Relaxed crystal structures

Fe (Im-3m), no spin, relaxed in r2SCAN:
{"group": "Im-3m", "cell": {"a": 2.728}, "sites": [["Fe", "2a", 0, 0, 0]]}

ScSi (Pm-3m), relaxed in r2SCAN:
{"group": "Pm-3m", "cell": {"a": 3.32}, "sites": [["Sc", "1a", 0, 0, 0], ["Si", "1b", 0.5, 0.5, 0.5]]}

ScB (Pm-3m), relaxed in r2SCAN:
{"group": "Pm-3m", "cell": {"a": 2.966}, "sites": [["Sc", "1a", 0, 0, 0], ["B", "1b", 0.5, 0.5, 0.5]]}

CoSi (Pm-3m), no spin, relaxed in r2SCAN:
{"group": "Pm-3m", "cell": {"a": 2.744}, "sites": [["Co", "1a", 0, 0, 0], ["Si", "1b", 0.5, 0.5, 0.5]]}
